Relaxed surfaces of ZrSnK2Te4 (P2/c)

Miller indices refer to the conventional cell with roughly a = 8.5 Å, b = 9.0 Å, c = 7.7 Å, beta = 108.1°. A slab's termination, or an adsorbate's site, needn't be the most stable one. Unless it was free, the lattice is the bulk crystal's, which may come from another functional.

A (10-1) slab with CO added as an adsorbate (CK8OSn4Te16Zr4), relaxed in r2SCAN+rVV10 with the first 16 atoms held:
34
Lattice="8.9448 0 0 0 9.4107 0 0 0 25.8097" pbc="T T F"
Te 8.043 4.956 6.501
K 5.608 7.782 6.536
Te 3.23 5.022 6.689
K 1.13 7.71 6.726
Te 3.135 1.06 6.909
Sn 5.593 3.109 6.961
Te 8.043 1.019 7.108
Zr 1.153 3.138 7.288
Sn 3.391 0.949 9.946
Te 5.761 3.022 9.904
K 7.857 5.722 9.854
Zr 7.807 0.917 9.987
K 3.432 5.744 10.03
Te 5.758 8.38 10.025
Te 1.07 3.073 10.055
Te 1.05 8.342 10.355
Te 7.866 1.05 12.956
Te 3.155 1.009 13.284
K 5.494 3.649 13.301
Te 7.849 6.319 13.25
Zr 1.103 8.449 13.317
Sn 5.533 8.433 13.329
K 1.044 3.668 13.444
Te 3.158 6.34 13.417
Zr 7.734 6.195 16.087
Te 0.888 8.374 16.193
Sn 3.298 6.273 16.351
Te 5.753 8.335 16.351
K 7.782 1.648 16.567
Te 5.673 4.326 16.701
K 3.297 1.576 16.786
Te 0.896 4.354 16.805
C 7.879 6.651 18.362
O 7.958 6.878 19.471

A (10-1) slab with CO added as an adsorbate (CK8OSn4Te16Zr4), relaxed in r2SCAN+rVV10 with the first 16 atoms held:
34
Lattice="8.9448 0 0 0 9.4107 0 0 0 25.8097" pbc="T T F"
Te 8.043 4.956 6.501
K 5.608 7.782 6.536
Te 3.23 5.022 6.689
K 1.13 7.71 6.726
Te 3.135 1.06 6.909
Sn 5.593 3.109 6.961
Te 8.043 1.019 7.108
Zr 1.153 3.138 7.288
Sn 3.391 0.949 9.946
Te 5.761 3.022 9.904
K 7.857 5.722 9.854
Zr 7.807 0.917 9.987
K 3.432 5.744 10.03
Te 5.758 8.38 10.025
Te 1.07 3.073 10.055
Te 1.05 8.342 10.355
Te 7.89 1.071 12.95
Te 3.188 1.037 13.272
K 5.504 3.662 13.282
Te 7.866 6.317 13.261
Zr 1.143 8.502 13.318
Te 3.177 6.373 13.416
Sn 5.547 8.453 13.356
K 1.085 3.68 13.458
Zr 7.78 6.258 16.02
Te 0.897 8.392 16.179
Sn 3.353 6.283 16.35
Te 5.812 8.353 16.39
K 7.801 1.694 16.544
Te 5.708 4.37 16.638
K 3.346 1.618 16.79
Te 0.896 4.434 16.816
C 1.299 1.42 19.045
O 0.325 1.348 19.609
